Relaxed structures from a DFT study of interstitial H in a stack of monoclinic HfO2(010) between W(110) electrodes

They can include metastable forms and reference structures, such as a clean host or a free molecule. Learned potentials proposed many of the starting structures, and made any amorphous part.

A periodic cell (HHf56O112W75), relaxed in r2SCAN:
244
Lattice="10.59 0 0 -1.6816 10.0883 0 0.0803 -0.7164 30.0287" pbc="T T T"
W 5.755 4.887 -0.003
W 6.134 7.561 0.02
W 5.551 2.252 0.089
W 8.525 5.537 0.13
W 0.768 6.169 0.054
W 3.328 6.875 0.088
W 3.215 4.243 0.16
W 4.107 0.468 2.169
W 6.84 1.149 2.155
W 9.55 1.822 2.152
W 1.661 2.481 2.189
W 4.371 3.163 2.239
W 7.093 3.844 2.233
W 9.813 4.496 2.208
W 7.356 6.533 2.22
W -0.527 7.203 2.228
W 2.186 7.881 2.232
W 4.896 8.56 2.182
W 7.629 9.218 2.178
W -0.263 9.89 2.168
W 1.909 5.171 2.252
W 4.668 5.859 2.267
W 8.078 0.142 4.399
W 0.193 0.817 4.428
W 2.894 1.486 4.435
W 5.617 2.152 4.429
W 8.331 2.827 4.422
W 5.876 4.85 4.447
W 6.139 7.549 4.429
W 8.845 8.212 4.434
W 0.944 8.895 4.44
W 3.671 9.561 4.419
W 0.442 3.495 4.456
W 3.151 4.171 4.483
W 8.59 5.52 4.458
W 0.7 6.202 4.469
W 3.411 6.872 4.46
W 6.837 1.15 6.622
W 9.574 1.799 6.644
W 4.932 8.568 6.631
W 4.122 0.486 6.654
W 1.662 2.499 6.75
W 4.381 3.174 6.69
W 7.114 3.843 6.674
W -0.742 4.527 6.705
W 1.907 5.164 6.71
W 4.665 5.871 6.658
W 7.386 6.522 6.682
W -0.537 7.18 6.714
W 2.186 7.878 6.671
W 7.607 9.202 6.656
W -0.264 9.886 6.678
W 8.367 2.865 8.716
W 3.357 6.894 8.728
W 3.214 4.232 8.849
W 3.682 9.571 8.79
W 8.054 0.164 8.91
W 0.056 0.755 8.858
W 2.964 1.499 8.918
W 5.652 2.133 8.892
W 5.912 4.867 8.878
W 6.1 7.523 8.854
W 0.865 8.925 8.876
W 0.653 6.227 8.987
W 8.817 8.188 8.962
W 0.485 3.5 9.111
W 8.578 5.474 9.08
O 2.307 3.042 10.299
O 2.613 0.128 10.619
O 0.081 1.877 10.566
O 4.514 4.775 10.565
O 3.623 9.498 10.813
O 7.968 0.052 10.885
O 5.563 7.518 10.851
O 5.902 2.368 11.014
Hf 7.314 8.491 11.428
Hf 7.822 3.464 11.5
Hf 1.962 8.625 11.52
Hf 3.97 2.929 11.568
Hf 0.993 0.73 11.931
Hf 0.126 5.708 11.91
Hf 5.448 5.907 12.022
Hf 6.36 0.555 12.085
O 1.819 6.839 12.505
O 2.658 1.773 12.664
O 7.935 1.85 12.732
O 7.155 6.864 12.708
O 9.233 4.387 12.809
O 8.517 9.493 12.889
O 4.005 4.402 13.046
O 6.611 4.404 13.007
O 1.237 4.487 13.106
O 0.573 9.36 13.083
O 3.181 9.474 13.188
O 5.158 1.913 13.295
O -0.795 6.856 13.324
O 5.847 9.404 13.275
O 0.081 1.79 13.448
O 4.424 6.88 13.439
Hf 2.704 5.764 14.042
Hf 8.948 0.729 14.116
Hf 8.108 5.754 14.063
Hf 3.578 0.707 14.152
Hf 0.093 3.503 14.521
Hf -0.752 8.534 14.517
Hf 5.353 3.551 14.591
Hf 4.512 8.555 14.633
O 8.941 2.466 15.217
O 2.746 7.477 15.236
O 8.118 7.487 15.199
O 3.662 2.447 15.259
O 2.33 -0.161 15.612
O 10.304 -0.16 15.629
O 1.521 4.894 15.61
O 6.806 4.893 15.554
O 9.463 4.909 15.614
O 4.978 -0.144 15.742
O 7.661 -0.123 15.682
O 4.153 4.909 15.677
O 6.29 2.438 16.011
O 0.996 2.451 16.026
O 0.145 7.487 16.028
O 5.453 7.492 16.071
Hf 2.72 3.496 16.688
Hf 8.025 3.51 16.684
Hf 1.875 8.544 16.718
Hf 7.206 8.546 16.689
Hf 0.975 0.719 17.144
Hf 0.137 5.761 17.133
Hf 6.289 0.73 17.16
Hf 5.44 5.773 17.161
O 2.713 1.755 17.804
O 8.014 1.791 17.808
O 7.183 6.807 17.799
O 1.865 6.82 17.873
O 4.015 4.34 18.178
O 6.651 4.368 18.241
O 9.309 4.388 18.153
O 3.158 9.397 18.238
O 8.46 9.433 18.163
O 1.369 4.358 18.255
O 0.515 9.404 18.276
O 5.824 9.416 18.27
O 0.077 1.779 18.639
O -0.764 6.813 18.64
O 5.376 1.767 18.662
O 4.512 6.793 18.666
Hf 8.921 0.741 19.303
Hf 3.622 0.758 19.317
Hf 2.803 5.621 19.273
Hf 8.079 5.756 19.297
H 2.096 7.859 19.541
Hf 0.057 3.511 19.75
Hf -0.788 8.547 19.745
Hf 4.587 8.595 19.727
Hf 5.381 3.512 19.755
O 2.646 7.55 20.284
O 3.611 2.499 20.385
O 8.904 2.485 20.376
O 8.062 7.499 20.377
O 6.781 4.905 20.747
O 2.347 -0.13 20.771
O 7.636 -0.137 20.752
O 10.274 -0.14 20.843
O 1.497 4.917 20.76
O 4.99 -0.185 20.896
O 4.129 4.915 20.882
O 9.436 4.911 20.873
O 6.256 2.449 21.224
O 0.97 2.479 21.225
O 0.146 7.534 21.244
O 5.386 7.494 21.221
Hf 2.693 3.533 21.938
Hf 7.977 3.527 21.904
Hf 7.167 8.55 21.889
Hf 1.836 8.656 22.023
Hf 0.973 0.728 22.314
Hf 6.235 0.765 22.389
Hf 0.138 5.79 22.352
Hf 5.4 5.792 22.388
O 2.731 1.782 22.942
O 8.008 1.762 22.952
O 7.163 6.836 23.029
O 1.91 6.879 23.016
O 6.596 4.354 23.35
O 5.797 9.357 23.318
O 1.334 4.4 23.432
O 3.94 4.449 23.442
O 9.269 4.37 23.394
O 8.494 9.353 23.359
O 0.52 9.452 23.437
O 3.157 9.474 23.427
O 0.1 1.751 23.778
O -0.693 6.83 23.848
O 5.345 1.876 23.874
O 4.492 6.857 23.864
Hf 8.904 0.634 24.39
Hf 8.101 5.747 24.469
Hf 3.581 0.841 24.569
Hf 2.749 5.811 24.55
Hf 4.56 8.657 24.944
Hf -0.01 3.439 24.959
Hf 5.285 3.606 25.011
Hf -0.664 8.6 25.039
O 7.364 0.153 25.619
O 9.07 2.195 25.621
O 3.473 2.57 25.651
O 6.691 5.006 25.725
O 2.371 -0.106 25.927
O 4.94 -0.016 25.948
O 1.319 4.967 25.915
O 8.55 7.217 25.858
O 3.069 7.422 25.941
O 10.124 -0.372 26.076
O 9.265 4.66 26.134
O 3.959 4.96 26.208
O 5.831 7.613 26.292
O 0.51 7.591 26.434
O 0.85 2.421 26.513
O 6.136 2.681 26.594
Hf 2.439 3.631 27.115
Hf 1.974 8.914 27.187
Hf 6.416 0.763 27.402
Hf 9.932 1.249 27.409
Hf 7.507 4.091 27.374
Hf -0.194 5.961 27.366
Hf 7.493 8.089 27.378
Hf 4.515 6.587 27.508
O 8.237 -0.273 27.905
O 8.202 2.179 27.912
O 4.008 8.738 27.877
O 6.004 5.282 28.247
O 8.512 6.047 28.21
O 0.647 4.329 28.328
O 4.502 0.853 28.418
O 2.343 2.404 28.765
W 8.167 -0.586 29.943
W 3.005 0.709 29.881
W 8.378 2.208 29.944
W 3.732 8.714 29.894
W 0.322 0.001 29.967
W 0.526 2.715 29.95
W 8.956 7.451 29.968
W 1.027 8.155 29.975

A periodic cell (HHf56O112W75), relaxed in r2SCAN:
244
Lattice="10.59 0 0 -1.6816 10.0883 0 0.0803 -0.7164 30.0287" pbc="T T T"
W 5.745 4.888 0.004
W 0.768 6.176 0.045
W 6.129 7.563 0.024
W 5.541 2.249 0.087
W 3.318 6.868 0.095
W 3.204 4.242 0.157
W 8.505 5.517 0.153
W 4.095 0.467 2.166
W 6.829 1.144 2.152
W 9.54 1.814 2.156
W 1.652 2.477 2.19
W 4.359 3.159 2.237
W 7.078 3.837 2.24
W 9.806 4.488 2.211
W 1.9 5.168 2.25
W 7.342 6.53 2.222
W -0.537 7.193 2.224
W 2.174 7.88 2.234
W 4.884 8.558 2.183
W 7.618 9.213 2.179
W -0.275 9.886 2.167
W 4.654 5.856 2.269
W 8.065 0.139 4.398
W 0.183 0.814 4.429
W 2.882 1.484 4.436
W 5.602 2.148 4.428
W 8.32 2.823 4.421
W 5.863 4.849 4.447
W 6.125 7.548 4.431
W 8.832 8.209 4.432
W 0.932 8.894 4.441
W 3.659 9.56 4.42
W 0.433 3.493 4.457
W 3.14 4.17 4.484
W 8.578 5.517 4.459
W 0.687 6.199 4.467
W 3.399 6.871 4.461
W 6.824 1.148 6.62
W 9.562 1.798 6.642
W 4.922 8.565 6.633
W 4.109 0.484 6.654
W 4.369 3.176 6.692
W 7.098 3.837 6.667
W -0.755 4.525 6.705
W 1.894 5.163 6.711
W 4.653 5.873 6.662
W 7.374 6.518 6.682
W -0.544 7.181 6.708
W 2.17 7.878 6.67
W 7.595 9.199 6.656
W -0.275 9.885 6.681
W 1.648 2.498 6.754
W 8.346 2.867 8.709
W 3.336 6.899 8.72
W 3.66 9.571 8.793
W 8.043 0.169 8.905
W 0.038 0.752 8.862
W 2.957 1.509 8.922
W 5.635 2.135 8.887
W 3.201 4.234 8.854
W 5.902 4.872 8.881
W 6.095 7.526 8.875
W 0.854 8.922 8.882
W 8.556 5.475 9.031
W 0.623 6.232 8.988
W 8.799 8.187 8.954
W 0.476 3.494 9.117
O 2.311 3.043 10.309
O 2.595 0.135 10.599
O 0.073 1.877 10.56
O 4.523 4.79 10.558
O 3.604 9.566 10.81
O 7.941 0.082 10.869
O 5.554 7.541 10.855
O 5.904 2.373 11.002
Hf 7.847 3.462 11.544
Hf 7.3 8.534 11.452
Hf 3.987 2.95 11.597
Hf 1.968 8.674 11.576
Hf 0.185 5.739 11.942
Hf 1.006 0.766 11.96
Hf 5.457 5.923 12.037
Hf 6.359 0.573 12.116
O 1.875 6.86 12.496
O 2.682 1.787 12.67
O 7.95 1.859 12.732
O 7.19 6.865 12.669
O 9.248 4.432 12.76
O 8.528 9.525 12.873
O 4.03 4.429 13.041
O 6.631 4.414 12.985
O 1.267 4.516 13.123
O 0.583 9.384 13.068
O 3.192 9.499 13.193
O 5.177 1.944 13.294
O -0.756 6.881 13.32
O 5.87 9.412 13.262
O 0.096 1.824 13.447
O 4.467 6.899 13.454
Hf 8.973 0.739 14.15
Hf 2.744 5.787 14.086
Hf 8.135 5.784 14.081
Hf 3.6 0.741 14.202
Hf -0.722 8.552 14.547
Hf 0.126 3.527 14.556
Hf 5.376 3.564 14.621
Hf 4.539 8.575 14.664
O 8.965 2.487 15.216
O 2.766 7.517 15.221
O 8.133 7.518 15.179
O 3.679 2.489 15.275
O 6.833 4.906 15.535
O 2.337 -0.135 15.584
O 10.319 -0.135 15.619
O 1.552 4.925 15.618
O 9.489 4.932 15.597
O 4.997 -0.11 15.736
O 7.68 -0.11 15.673
O 4.18 4.94 15.679
O 6.314 2.445 16.008
O 1.02 2.499 16.027
O 0.159 7.508 16.034
O 5.48 7.508 16.073
Hf 8.037 3.519 16.71
Hf 7.226 8.569 16.727
Hf 2.744 3.545 16.761
Hf 1.894 8.568 16.757
Hf 6.307 0.729 17.199
Hf 0.974 0.773 17.155
Hf 0.177 5.771 17.152
Hf 5.461 5.788 17.179
O 2.719 1.81 17.819
O 8.03 1.8 17.818
O 1.921 6.829 17.83
O 7.233 6.812 17.783
O 9.323 4.408 18.146
O 4.023 4.413 18.213
O 6.664 4.377 18.226
O 3.198 9.398 18.217
O 0.509 9.511 18.172
O 8.497 9.451 18.162
O 1.375 4.392 18.281
O 5.858 9.421 18.276
O 0.08 1.809 18.645
O 5.358 1.783 18.633
O 4.559 6.838 18.639
O -0.677 6.808 18.667
Hf 3.621 0.71 19.323
Hf 8.951 0.726 19.322
Hf 8.119 5.785 19.312
Hf 2.829 5.798 19.354
Hf 5.372 3.512 19.744
Hf -0.617 8.553 19.748
Hf 0.082 3.536 19.764
H 1.33 8.343 19.841
Hf 4.581 8.554 19.789
O 3.621 2.48 20.392
O 8.917 2.485 20.38
O 8.156 7.508 20.36
O 6.813 4.899 20.735
O 3.065 7.341 20.656
O 4.984 -0.155 20.831
O 7.643 -0.138 20.769
O 2.292 0.057 20.83
O 1.506 4.964 20.801
O 10.287 -0.131 20.856
O 4.185 4.861 20.905
O 9.447 4.91 20.886
O 6.269 2.445 21.209
O 5.599 7.458 21.171
O 0.961 2.522 21.255
O -0.005 7.571 21.446
Hf 1.825 8.535 21.779
Hf 2.706 3.533 21.91
Hf 7.979 3.519 21.878
Hf 7.246 8.534 21.853
Hf 0.989 0.722 22.32
Hf 6.235 0.747 22.344
Hf 0.127 5.778 22.396
Hf 5.421 5.802 22.36
O 2.702 1.833 22.992
O 7.99 1.764 22.96
O 7.201 6.842 23.063
O 1.842 6.887 23.089
O 6.588 4.36 23.349
O 5.818 9.348 23.299
O 9.253 4.355 23.408
O 8.517 9.338 23.407
O 3.166 9.463 23.359
O 1.329 4.385 23.475
O 3.932 4.45 23.458
O 0.534 9.465 23.453
O 0.059 1.757 23.783
O 4.484 6.856 23.836
O 5.34 1.862 23.857
O -0.699 6.773 23.952
Hf 8.891 0.624 24.35
Hf 3.58 0.785 24.488
Hf 8.087 5.735 24.474
Hf 2.728 5.813 24.517
Hf -0.022 3.427 24.928
Hf 4.538 8.664 24.858
Hf 5.262 3.585 24.976
Hf -0.641 8.602 25.006
O 7.366 0.121 25.612
O 9.061 2.155 25.64
O 3.477 2.541 25.653
O 6.663 4.993 25.735
O 2.38 -0.103 25.932
O 4.945 -0.035 25.928
O 1.303 4.959 25.943
O 3.088 7.416 25.946
O 8.608 7.159 25.962
O 10.129 -0.404 26.112
O 9.24 4.61 26.134
O 3.947 4.948 26.23
O 5.836 7.606 26.296
O 0.54 7.593 26.434
O 0.841 2.414 26.512
O 6.129 2.669 26.598
Hf 2.449 3.594 27.066
Hf 1.975 8.908 27.146
Hf -0.223 5.952 27.277
Hf 6.406 0.754 27.352
Hf 9.927 1.259 27.361
Hf 7.488 4.091 27.36
Hf 7.487 8.115 27.353
Hf 4.507 6.586 27.462
O 8.23 -0.249 27.911
O 8.215 2.202 27.93
O 4.003 8.735 27.892
O 6.003 5.308 28.269
O 8.544 5.917 28.276
O 4.504 0.858 28.425
O 0.571 4.345 28.364
O 2.328 2.417 28.76
W 8.155 -0.594 29.938
W 2.994 0.708 29.868
W 8.367 2.2 29.949
W 3.722 8.708 29.884
W 0.315 -0.006 29.982
W 0.522 2.707 29.958
W 8.94 7.438 29.958
W 1.012 8.151 29.979

A periodic cell (HHf56O112W75), relaxed in r2SCAN:
244
Lattice="10.59 0 0 -1.6816 10.0883 0 0.0803 -0.7164 30.0287" pbc="T T T"
W 5.762 4.885 -0.001
W 6.14 7.559 0.021
W 5.559 2.25 0.088
W 8.532 5.538 0.127
W 0.776 6.167 0.053
W 3.337 6.875 0.089
W 3.223 4.241 0.161
W 4.114 0.468 2.168
W 6.848 1.148 2.155
W 9.557 1.822 2.154
W 1.667 2.481 2.189
W 4.378 3.162 2.239
W 7.1 3.844 2.233
W 9.82 4.496 2.207
W 7.363 6.533 2.22
W -0.519 7.204 2.228
W 2.193 7.881 2.232
W 4.903 8.561 2.182
W 7.636 9.218 2.179
W -0.255 9.89 2.17
W 1.916 5.171 2.252
W 4.675 5.859 2.268
W 8.084 0.144 4.4
W 0.199 0.819 4.429
W 2.901 1.487 4.436
W 5.623 2.153 4.43
W 8.337 2.829 4.423
W 5.882 4.851 4.447
W 6.146 7.551 4.43
W 8.851 8.214 4.434
W 0.95 8.896 4.44
W 3.678 9.563 4.42
W 0.448 3.497 4.455
W 3.158 4.173 4.483
W 8.597 5.522 4.458
W 0.706 6.204 4.469
W 3.418 6.874 4.46
W 6.843 1.154 6.623
W 9.58 1.802 6.645
W 4.938 8.571 6.632
W 4.127 0.489 6.654
W 1.668 2.502 6.75
W 4.387 3.177 6.69
W 7.12 3.847 6.676
W -0.736 4.529 6.704
W 1.913 5.168 6.709
W 4.671 5.875 6.658
W 7.392 6.525 6.683
W -0.531 7.183 6.715
W 2.192 7.882 6.671
W 7.613 9.205 6.657
W -0.258 9.889 6.679
W 8.371 2.87 8.718
W 3.362 6.898 8.727
W 3.219 4.237 8.848
W 3.685 9.577 8.792
W 8.058 0.169 8.91
W 0.06 0.759 8.858
W 2.969 1.505 8.919
W 5.654 2.139 8.893
W 5.916 4.874 8.88
W 6.106 7.529 8.855
W 0.87 8.93 8.877
W 0.658 6.231 8.982
W 8.821 8.192 8.965
W 0.489 3.506 9.107
W 8.584 5.478 9.085
O 2.309 3.05 10.296
O 2.61 0.142 10.619
O 0.083 1.887 10.562
O 4.514 4.79 10.565
O 5.566 7.529 10.848
O 3.626 9.503 10.815
O 7.968 0.064 10.886
O 5.899 2.386 11.014
Hf 7.314 8.505 11.43
Hf 7.816 3.487 11.503
Hf 1.959 8.647 11.531
Hf 3.969 2.949 11.572
Hf 0.991 0.748 11.938
Hf 0.114 5.73 11.908
Hf 5.443 5.924 12.025
Hf 6.357 0.574 12.081
O 1.81 6.857 12.499
O 2.653 1.794 12.666
O 7.933 1.869 12.728
O 7.147 6.883 12.713
O 9.227 4.406 12.816
O 8.511 9.513 12.892
O 3.998 4.424 13.046
O 6.606 4.424 13.009
O 1.23 4.511 13.103
O 0.567 9.379 13.083
O 3.173 9.502 13.186
O 5.153 1.937 13.296
O -0.801 6.877 13.328
O 5.839 9.424 13.275
O 4.414 6.903 13.433
O 0.078 1.81 13.452
Hf 2.697 5.788 14.041
Hf 8.94 0.749 14.116
Hf 8.101 5.775 14.067
Hf 3.573 0.735 14.161
Hf 0.086 3.531 14.516
Hf -0.759 8.555 14.522
Hf 5.344 3.567 14.597
Hf 4.501 8.576 14.632
O 8.938 2.484 15.22
O 2.733 7.505 15.225
O 8.107 7.51 15.2
O 3.652 2.478 15.272
O 2.318 -0.133 15.603
O 10.29 -0.137 15.635
O 1.516 4.924 15.611
O 6.802 4.914 15.557
O 9.458 4.928 15.617
O 4.969 -0.122 15.739
O 7.649 -0.105 15.679
O 4.149 4.935 15.681
O 0.993 2.497 16.028
O 6.289 2.457 16.01
O 0.129 7.512 16.036
O 5.449 7.506 16.066
Hf 2.724 3.548 16.719
Hf 8.018 3.528 16.685
Hf 1.867 8.56 16.728
Hf 7.18 8.561 16.686
Hf 0.969 0.776 17.114
Hf 0.144 5.775 17.132
Hf 6.276 0.738 17.166
Hf 5.44 5.782 17.161
O 2.704 1.793 17.809
O 8.001 1.812 17.812
O 1.868 6.833 17.841
O 7.194 6.827 17.81
O 4.014 4.395 18.197
O 6.651 4.385 18.24
O 9.305 4.415 18.163
O 3.145 9.425 18.228
O 8.447 9.447 18.168
O 0.489 9.456 18.233
O 1.362 4.393 18.276
O 5.805 9.434 18.275
O 0.06 1.786 18.636
O 5.354 1.787 18.648
O 4.527 6.833 18.647
O -0.732 6.838 18.667
Hf 3.615 0.748 19.305
Hf 8.881 0.762 19.307
Hf 2.818 5.771 19.313
Hf 8.084 5.773 19.306
Hf -0.844 8.652 19.646
Hf 0.067 3.518 19.744
Hf 5.369 3.526 19.744
Hf 4.527 8.579 19.759
O 3.612 2.485 20.386
O 8.896 2.498 20.37
H 0.583 6.841 20.402
O 2.786 7.502 20.446
O 8.112 7.515 20.392
O 6.792 4.915 20.742
O 2.328 -0.219 20.756
O 7.621 -0.131 20.764
O 10.265 -0.113 20.834
O 1.49 4.951 20.788
O 4.979 -0.124 20.889
O 4.147 4.896 20.892
O 9.444 4.902 20.902
O 0.204 7.387 21.109
O 0.983 2.479 21.214
O 6.26 2.461 21.219
O 5.459 7.484 21.201
Hf 2.713 3.526 21.916
Hf 7.97 3.524 21.899
Hf 7.166 8.547 21.881
Hf 1.937 8.608 21.961
Hf 0.992 0.717 22.317
Hf 6.249 0.774 22.381
Hf 5.403 5.795 22.382
Hf 0.133 5.661 22.456
O 2.742 1.768 22.924
O 8.016 1.765 22.955
O 7.152 6.84 23.049
O 1.837 6.861 23.082
O 6.595 4.355 23.347
O 8.505 9.347 23.349
O 5.807 9.357 23.322
O 9.27 4.342 23.427
O 3.937 4.445 23.445
O 0.526 9.414 23.397
O 3.178 9.456 23.401
O 1.337 4.336 23.462
O 0.113 1.73 23.787
O -0.738 6.839 23.786
O 4.471 6.864 23.84
O 5.346 1.866 23.87
Hf 8.911 0.618 24.387
Hf 3.585 0.819 24.544
Hf 8.083 5.738 24.472
Hf 2.754 5.807 24.56
Hf 4.569 8.651 24.94
Hf -0.007 3.395 25.003
Hf 5.279 3.591 25.011
Hf -0.655 8.593 25.012
O 7.37 0.142 25.621
O 9.072 2.168 25.634
O 3.47 2.549 25.639
O 6.686 4.991 25.729
O 8.57 7.197 25.85
O 2.377 -0.124 25.904
O 4.942 -0.033 25.933
O 1.321 4.949 25.922
O 3.086 7.406 25.95
O 10.132 -0.393 26.066
O 9.264 4.64 26.152
O 3.966 4.942 26.217
O 5.842 7.599 26.282
O 0.52 7.571 26.407
O 0.857 2.39 26.539
O 6.14 2.666 26.591
Hf 2.449 3.616 27.118
Hf 1.977 8.895 27.172
Hf 6.422 0.748 27.401
Hf 9.926 1.213 27.427
Hf 7.506 4.072 27.377
Hf -0.191 5.955 27.365
Hf 7.505 8.067 27.371
Hf 4.526 6.578 27.511
O 8.247 -0.291 27.902
O 8.201 2.161 27.916
O 4.013 8.733 27.872
O 6.013 5.274 28.247
O 8.514 6.071 28.207
O 0.66 4.326 28.329
O 4.512 0.853 28.415
O 2.351 2.399 28.771
W 8.176 -0.591 29.942
W 3.016 0.705 29.881
W 8.386 2.204 29.946
W 3.739 8.712 29.89
W 0.331 0 29.97
W 0.532 2.714 29.951
W 8.966 7.45 29.97
W 1.037 8.151 29.97

A periodic cell (HHf56O112W75), relaxed in r2SCAN:
244
Lattice="10.59 0 0 -1.6816 10.0883 0 0.0803 -0.7164 30.0287" pbc="T T T"
W 5.755 4.886 -0.002
W 0.769 6.169 0.05
W 6.135 7.562 0.015
W 5.552 2.251 0.088
W 8.528 5.532 0.135
W 3.328 6.872 0.086
W 3.216 4.241 0.16
W 4.106 0.467 2.167
W 6.84 1.148 2.154
W 9.55 1.82 2.152
W 1.66 2.48 2.188
W 4.371 3.161 2.239
W 7.091 3.842 2.234
W 9.814 4.493 2.21
W 7.355 6.532 2.221
W -0.527 7.201 2.226
W 2.185 7.879 2.23
W 4.895 8.559 2.181
W 7.628 9.216 2.176
W -0.263 9.888 2.166
W 1.909 5.17 2.251
W 4.667 5.859 2.266
W 8.077 0.141 4.399
W 0.192 0.816 4.428
W 2.893 1.485 4.435
W 5.615 2.151 4.429
W 8.33 2.826 4.422
W 5.874 4.849 4.447
W 6.137 7.549 4.429
W 8.844 8.211 4.433
W 0.942 8.895 4.439
W 3.67 9.561 4.419
W 0.441 3.494 4.456
W 3.15 4.171 4.482
W 8.589 5.52 4.458
W 0.698 6.201 4.468
W 3.41 6.871 4.459
W 6.835 1.15 6.622
W 9.572 1.799 6.644
W 4.93 8.568 6.631
W 4.12 0.486 6.654
W 1.66 2.499 6.749
W 4.379 3.174 6.691
W 7.112 3.843 6.674
W -0.744 4.527 6.705
W 1.905 5.164 6.71
W 4.663 5.872 6.658
W 7.384 6.522 6.683
W -0.539 7.181 6.713
W 2.183 7.878 6.671
W 7.605 9.202 6.656
W -0.266 9.886 6.679
W 8.363 2.866 8.716
W 3.353 6.895 8.728
W 3.212 4.233 8.849
W 3.678 9.572 8.792
W 8.051 0.166 8.91
W 0.053 0.756 8.858
W 2.962 1.501 8.919
W 5.648 2.134 8.892
W 5.909 4.869 8.879
W 6.097 7.526 8.856
W 0.863 8.925 8.877
W 0.648 6.228 8.988
W 8.813 8.189 8.963
W 0.481 3.5 9.112
W 8.574 5.476 9.076
O 2.304 3.044 10.3
O 2.609 0.133 10.619
O 0.078 1.879 10.565
O 4.51 4.779 10.567
O 3.619 9.508 10.815
O 7.961 0.059 10.886
O 5.558 7.523 10.851
O 5.898 2.372 11.014
Hf 7.308 8.499 11.429
Hf 7.817 3.468 11.502
Hf 1.959 8.634 11.524
Hf 3.967 2.936 11.571
Hf 0.99 0.736 11.933
Hf 0.126 5.718 11.912
Hf 5.441 5.914 12.025
Hf 6.355 0.561 12.09
O 1.813 6.849 12.511
O 2.654 1.78 12.667
O 7.931 1.857 12.732
O 7.147 6.873 12.711
O 9.228 4.396 12.805
O 8.512 9.5 12.888
O 4.001 4.411 13.049
O 6.607 4.411 13.007
O 1.235 4.495 13.104
O 0.569 9.367 13.082
O 3.176 9.482 13.193
O 5.155 1.92 13.297
O -0.802 6.864 13.322
O 5.842 9.411 13.279
O 0.074 1.799 13.445
O 4.417 6.89 13.439
Hf 2.701 5.776 14.046
Hf 8.945 0.734 14.118
Hf 8.103 5.762 14.062
Hf 3.574 0.715 14.157
Hf 0.09 3.51 14.518
Hf -0.753 8.541 14.519
Hf 5.35 3.558 14.594
Hf 4.507 8.562 14.641
O 8.939 2.472 15.219
O 8.121 7.49 15.206
O 3.661 2.456 15.262
O 2.748 7.484 15.251
O 2.328 -0.152 15.611
O 10.301 -0.152 15.626
O 1.517 4.905 15.607
O 6.802 4.9 15.556
O 9.458 4.914 15.609
O 7.659 -0.117 15.685
O 4.15 4.915 15.68
O 4.974 -0.136 15.753
O 6.289 2.443 16.011
O 0.996 2.461 16.018
O 0.148 7.495 16.023
O 5.46 7.495 16.064
Hf 2.716 3.507 16.689
Hf 8.018 3.514 16.685
Hf 1.871 8.556 16.737
Hf 7.204 8.553 16.691
Hf 0.971 0.731 17.14
Hf 0.124 5.767 17.122
Hf 6.289 0.735 17.167
Hf 5.433 5.783 17.164
O 2.709 1.772 17.805
O 8.01 1.799 17.814
O 7.166 6.822 17.818
O 1.842 6.84 17.882
O 1.351 4.37 18.243
O 3.996 4.365 18.189
O 6.639 4.379 18.244
O 9.297 4.395 18.152
O 8.461 9.439 18.161
O 0.509 9.431 18.262
O 3.161 9.396 18.255
O 5.826 9.423 18.272
O 0.073 1.79 18.632
O -0.776 6.823 18.62
O 4.482 6.823 18.642
O 5.367 1.781 18.655
Hf 2.77 5.676 19.234
Hf 8.926 0.743 19.3
Hf 3.622 0.757 19.307
Hf 8.081 5.764 19.298
Hf 0.062 3.521 19.747
Hf -0.765 8.547 19.733
Hf 4.589 8.6 19.738
Hf 5.371 3.523 19.759
O 3.617 2.503 20.387
O 8.914 2.485 20.38
O 8.105 7.494 20.396
O 2.863 7.391 20.586
O 2.339 -0.112 20.767
O 7.634 -0.134 20.753
O 10.28 -0.138 20.836
O 1.508 4.928 20.753
O 6.795 4.903 20.756
O 4.974 -0.188 20.881
O 4.14 4.932 20.902
O 9.446 4.915 20.871
O 0.977 2.491 21.22
O 6.26 2.454 21.221
O 0.19 7.533 21.214
O 5.461 7.475 21.197
H 3.256 6.855 21.294
Hf 2.705 3.542 21.931
Hf 7.994 3.524 21.9
Hf 7.183 8.553 21.885
Hf 1.81 8.697 22.011
Hf 0.967 0.745 22.311
Hf 6.236 0.774 22.388
Hf 0.147 5.8 22.355
Hf 5.456 5.777 22.401
O 2.733 1.791 22.941
O 8.007 1.764 22.952
O 7.179 6.846 23.056
O 1.888 6.907 23.052
O 5.798 9.362 23.31
O 6.625 4.348 23.364
O 1.345 4.411 23.425
O 9.283 4.378 23.393
O 3.958 4.451 23.449
O 8.497 9.365 23.36
O 0.51 9.471 23.44
O 3.156 9.489 23.417
O 0.095 1.766 23.77
O -0.705 6.849 23.835
O 4.487 6.871 23.822
O 5.35 1.884 23.875
Hf 8.905 0.637 24.389
Hf 8.12 5.746 24.481
Hf 2.758 5.817 24.546
Hf 3.583 0.852 24.571
Hf 4.564 8.66 24.933
Hf -0.002 3.442 24.96
Hf 5.29 3.608 25.022
Hf -0.656 8.609 25.044
O 7.367 0.155 25.616
O 9.078 2.196 25.622
O 3.478 2.577 25.657
O 6.697 5.012 25.733
O 2.376 -0.096 25.929
O 4.945 -0.013 25.942
O 1.324 4.973 25.91
O 8.593 7.203 25.896
O 3.09 7.424 25.936
O 10.126 -0.372 26.07
O 9.273 4.657 26.126
O 3.967 4.965 26.211
O 5.844 7.614 26.277
O 0.537 7.598 26.419
O 0.857 2.425 26.513
O 6.14 2.681 26.6
Hf 2.44 3.643 27.119
Hf 1.985 8.919 27.186
Hf 6.421 0.761 27.4
Hf 9.938 1.251 27.408
Hf 7.514 4.093 27.379
Hf -0.198 5.979 27.35
Hf 7.497 8.091 27.385
Hf 4.527 6.595 27.505
O 8.244 -0.271 27.902
O 8.211 2.18 27.913
O 4.016 8.741 27.874
O 8.518 6.004 28.225
O 0.64 4.345 28.321
O 6.005 5.277 28.251
O 4.505 0.852 28.414
O 2.341 2.408 28.763
W 8.168 -0.585 29.944
W 3.006 0.708 29.877
W 8.379 2.204 29.945
W 3.733 8.712 29.894
W 0.324 -0.002 29.964
W 0.527 2.713 29.952
W 8.957 7.446 29.962
W 1.03 8.153 29.97
